Relaxed surfaces of NiPd3O8 (P-3m1)

Miller indices refer to the conventional cell with roughly a = 6.0 Å, c = 4.4 Å. A slab's termination, or an adsorbate's site, needn't be the most stable one. Unless it was free, the lattice is the bulk crystal's, which may come from another functional.

A (0001) slab (3 Ni, 24 O and 9 Pd atoms), relaxed in r2SCAN:
36
Lattice="5.9656 0 0 -2.9828 5.1663 0 0 0 25.2006" pbc="T T F"
O 2.983 1.722 7.142
O 0 1.63 7.192
O -1.571 4.351 7.192
O 1.571 4.351 7.192
Ni 0 0 8.145
Pd 2.983 0.001 8.146
Pd 1.492 2.583 8.146
Pd 4.474 2.583 8.146
O 1.412 0.815 9.098
O 4.553 0.815 9.098
O 0 3.444 9.15
O 2.983 3.535 9.098
O 0 1.631 11.648
O 2.983 1.722 11.595
O -1.57 4.351 11.648
O 1.57 4.351 11.648
Ni 0 0 12.6
Pd 2.983 0 12.6
Pd -1.491 2.583 12.6
Pd 1.491 2.583 12.6
O 1.412 0.816 13.553
O 4.553 0.816 13.553
O 0 3.444 13.606
O 2.983 3.535 13.553
O 0 1.631 16.103
O 2.983 1.722 16.051
O -1.57 4.351 16.103
O 1.57 4.351 16.103
Ni 0 0 17.055
Pd -1.491 2.583 17.055
Pd 1.491 2.583 17.055
Pd 0 5.166 17.055
O 1.412 0.815 18.009
O 4.554 0.815 18.009
O 2.983 3.536 18.009
O 0 3.444 18.058
